Relaxed structures from a DFT study of interstitial Pt at the coherent twin boundary on (111) in Si (Fd-3m)

They can include metastable forms, forms that only their symmetry keeps from distorting, and reference structures, such as a clean host or a free molecule. Many lattices were held, and may come from another functional. Learned potentials proposed many of the starting structures, and made any amorphous part.

A periodic cell with the fault and a point defect at one site (1 Pt and 288 Si atoms), relaxed in r2SCAN:
289
Lattice="11.54 -6.6626 0 0 13.3252 0 0 0 37.7229" pbc="T T T"
Si 9.658 -3.356 -0.003
Pt 0.975 1.66 1.164
Si 5.752 -3.316 2.341
Si 3.804 0.023 2.327
Si 7.669 0.004 2.341
Si 11.497 0.023 2.33
Si 9.603 3.331 2.341
Si 3.838 6.672 2.341
Si 7.651 6.685 2.33
Si 9.587 -3.317 2.366
Si 5.788 3.333 2.351
Si 1.987 3.437 2.42
Si 11.479 6.555 2.42
Si 1.928 9.976 2.351
Si 7.665 -4.426 3.134
Si 5.735 -1.092 3.12
Si 9.587 -1.098 3.134
Si 7.696 2.215 3.135
Si 11.528 2.234 3.132
Si 9.531 5.542 3.142
Si 1.887 5.63 3.143
Si 5.751 5.553 3.132
Si 3.851 8.882 3.135
Si 11.47 -4.404 3.248
Si 3.869 2.242 3.154
Si 1.915 12.183 3.153
Si 7.691 -4.44 5.49
Si 5.762 -1.108 5.481
Si 9.612 -1.113 5.49
Si 3.863 2.221 5.503
Si 7.695 2.216 5.492
Si 11.538 2.221 5.489
Si 1.914 5.565 5.497
Si 5.767 5.551 5.489
Si 9.599 5.55 5.497
Si 3.85 8.881 5.492
Si 1.929 12.198 5.503
Si 0.019 2.208 5.559
Si 7.685 -2.219 6.27
Si 11.538 -2.215 6.286
Si 1.949 1.094 6.287
Si 5.777 1.105 6.284
Si 9.618 1.107 6.276
Si 3.841 4.447 6.273
Si 7.684 4.435 6.282
Si 11.531 4.441 6.272
Si 1.923 7.782 6.282
Si 5.772 7.77 6.277
Si 9.61 7.77 6.286
Si 3.853 11.097 6.284
Si 7.686 -2.219 8.625
Si 11.533 -2.214 8.636
Si 1.925 1.107 8.637
Si 5.77 1.109 8.634
Si 9.614 1.111 8.63
Si 3.84 4.445 8.627
Si 7.684 4.439 8.633
Si 11.532 4.443 8.626
Si 1.919 7.779 8.633
Si 5.766 7.772 8.63
Si 9.606 7.772 8.636
Si 3.847 11.102 8.634
Si 9.609 -3.329 9.415
Si 3.848 -0.003 9.422
Si 7.693 0 9.419
Si 11.537 0.006 9.422
Si 1.918 3.333 9.415
Si 5.761 3.331 9.418
Si 9.611 3.331 9.416
Si 3.842 6.665 9.417
Si 7.685 6.66 9.422
Si 11.535 6.663 9.415
Si 1.918 9.999 9.417
Si 5.768 9.992 9.419
Si 11.536 -6.661 11.789
Si 9.612 -3.33 11.788
Si 3.845 0 11.793
Si 7.692 0 11.791
Si 11.537 0.003 11.793
Si 1.919 3.333 11.788
Si 5.764 3.332 11.79
Si 9.612 3.333 11.789
Si 3.843 6.664 11.79
Si 7.688 6.662 11.793
Si 1.919 9.998 11.79
Si 5.768 9.994 11.791
Si 7.69 -2.22 12.578
Si 11.536 -2.219 12.575
Si 1.92 1.111 12.575
Si 5.768 1.111 12.577
Si 9.613 1.112 12.578
Si 3.842 4.443 12.576
Si 7.688 4.441 12.577
Si 11.535 4.443 12.576
Si 1.92 7.776 12.577
Si 5.766 7.773 12.578
Si 9.612 7.774 12.575
Si 3.844 11.104 12.577
Si 9.615 -5.55 14.927
Si 3.845 -2.22 14.929
Si 7.691 -2.219 14.929
Si 11.538 -2.219 14.927
Si 1.921 1.112 14.927
Si 5.768 1.112 14.929
Si 9.614 1.113 14.929
Si 3.843 4.443 14.928
Si 7.69 4.443 14.928
Si 11.537 4.444 14.928
Si 1.921 7.776 14.928
Si 5.767 7.774 14.929
Si 7.691 -4.44 15.71
Si 11.538 -4.44 15.71
Si 1.921 -1.109 15.71
Si 5.768 -1.109 15.711
Si 9.615 -1.108 15.71
Si 3.844 2.222 15.71
Si 7.691 2.222 15.712
Si 11.538 2.223 15.71
Si 1.92 5.554 15.71
Si 5.767 5.553 15.711
Si 9.614 5.554 15.71
Si 3.845 8.885 15.712
Si 7.693 -4.44 18.064
Si 1.923 -1.108 18.064
Si 5.769 -1.108 18.064
Si 9.617 -1.109 18.064
Si 0 2.223 18.064
Si 3.846 2.223 18.064
Si 7.693 2.223 18.065
Si 1.923 5.554 18.063
Si 5.769 5.554 18.064
Si 9.616 5.554 18.064
Si 0 8.886 18.064
Si 3.846 8.885 18.065
Si 5.77 -3.329 18.847
Si 9.617 -3.33 18.847
Si 0 0.002 18.847
Si 3.846 0.002 18.847
Si 7.693 0.001 18.847
Si 1.923 3.333 18.847
Si 5.769 3.333 18.847
Si 9.617 3.333 18.847
Si 0 6.665 18.847
Si 3.846 6.664 18.847
Si 7.693 6.664 18.847
Si 1.923 9.996 18.847
Si 5.772 -3.33 21.201
Si 9.619 -3.33 21.201
Si 0.002 0.001 21.201
Si 3.849 0.002 21.201
Si 7.695 0.001 21.201
Si 1.925 3.333 21.201
Si 5.772 3.333 21.201
Si 9.619 3.333 21.201
Si 0.002 6.664 21.2
Si 3.849 6.664 21.201
Si 7.696 6.664 21.2
Si 1.925 9.995 21.201
Si 9.619 -5.551 21.984
Si 3.848 -2.22 21.984
Si 7.696 -2.22 21.984
Si 1.925 1.112 21.984
Si 5.772 1.112 21.984
Si 9.619 1.112 21.982
Si 0.002 4.443 21.984
Si 3.849 4.443 21.984
Si 7.696 4.443 21.984
Si 1.925 7.774 21.983
Si 5.772 7.774 21.982
Si 0.002 11.106 21.984
Si 9.621 -5.551 24.337
Si 3.85 -2.22 24.337
Si 7.697 -2.22 24.337
Si 1.927 1.111 24.338
Si 5.774 1.112 24.338
Si 9.62 1.111 24.335
Si 0.004 4.443 24.338
Si 3.851 4.443 24.338
Si 7.698 4.443 24.337
Si 1.927 7.773 24.337
Si 5.774 7.774 24.335
Si 0.004 11.105 24.338
Si 7.697 -4.441 25.119
Si 1.927 -1.109 25.12
Si 5.773 -1.109 25.119
Si 9.62 -1.109 25.119
Si 0.004 2.222 25.12
Si 3.85 2.222 25.121
Si 7.698 2.222 25.118
Si 1.928 5.552 25.12
Si 5.774 5.554 25.119
Si 9.621 5.553 25.12
Si 0.003 8.883 25.119
Si 3.85 8.884 25.118
Si 7.696 -4.441 27.47
Si 1.928 -1.111 27.472
Si 5.774 -1.11 27.47
Si 9.62 -1.109 27.47
Si 0.004 2.222 27.472
Si 3.852 2.221 27.473
Si 7.699 2.222 27.469
Si 1.929 5.552 27.471
Si 5.776 5.555 27.47
Si 9.622 5.552 27.471
Si 0.004 8.882 27.47
Si 3.851 8.883 27.469
Si 5.772 -3.33 28.256
Si 9.619 -3.33 28.254
Si 0.005 0 28.259
Si 3.852 0 28.259
Si 7.696 0.002 28.256
Si 1.928 3.332 28.259
Si 5.776 3.334 28.254
Si 9.622 3.331 28.258
Si 0.005 6.66 28.258
Si 3.852 6.663 28.258
Si 7.7 6.664 28.257
Si 1.927 9.992 28.254
Si 5.77 -3.331 30.628
Si 9.615 -3.329 30.625
Si 0.005 -0.002 30.632
Si 3.854 -0.002 30.632
Si 7.695 0.002 30.628
Si 1.929 3.331 30.632
Si 5.778 3.334 30.625
Si 9.621 3.329 30.631
Si 0.005 6.658 30.63
Si 3.852 6.662 30.631
Si 7.702 6.663 30.63
Si 1.926 9.988 30.625
Si 7.693 -4.44 31.413
Si 11.538 -4.438 31.409
Si 5.777 -1.112 31.422
Si 9.617 -1.108 31.413
Si 3.858 2.222 31.411
Si 7.697 2.222 31.418
Si 9.623 5.549 31.421
Si 1.931 5.551 31.421
Si 5.779 5.555 31.414
Si 0.004 8.877 31.414
Si 3.849 8.883 31.417
Si 1.93 12.208 31.411
Si 7.686 -4.438 33.764
Si 11.513 -4.426 33.759
Si 5.777 -1.114 33.777
Si 9.61 -1.105 33.764
Si 3.854 2.224 33.76
Si 7.691 2.223 33.77
Si 9.622 5.547 33.775
Si 1.932 5.551 33.775
Si 5.779 5.558 33.765
Si -0.001 8.874 33.765
Si 3.844 8.885 33.77
Si 1.925 12.208 33.761
Si 11.533 -2.205 34.545
Si 1.904 1.123 34.485
Si 9.601 7.772 34.545
Si 3.851 -2.22 34.557
Si 7.7 -2.224 34.567
Si 5.772 1.107 34.557
Si 9.612 1.112 34.555
Si 3.864 4.443 34.55
Si 7.696 4.442 34.558
Si 1.925 7.772 34.558
Si 5.767 7.777 34.555
Si 0.008 11.091 34.551
Si 1.992 1.066 36.795
Si 3.875 -2.238 36.913
Si 7.726 -2.242 36.927
Si 5.797 1.092 36.913
Si 9.61 1.11 36.911
Si 3.93 4.449 36.905
Si 7.711 4.439 36.915
Si 0.007 4.472 36.894
Si 1.934 7.758 36.915
Si 5.767 7.776 36.911
Si 9.593 7.751 36.895
Si 0.034 11.026 36.905
Si 1.982 3.439 37.629
Si 11.476 6.557 37.629
Si 5.793 -3.339 37.706
Si 3.876 -0.019 37.68
Si 7.709 -0.018 37.706
Si 11.532 0.017 37.696
Si 5.811 3.307 37.717
Si 9.624 3.32 37.706
Si 3.859 6.66 37.706
Si 7.675 6.659 37.696
Si 1.964 9.969 37.717
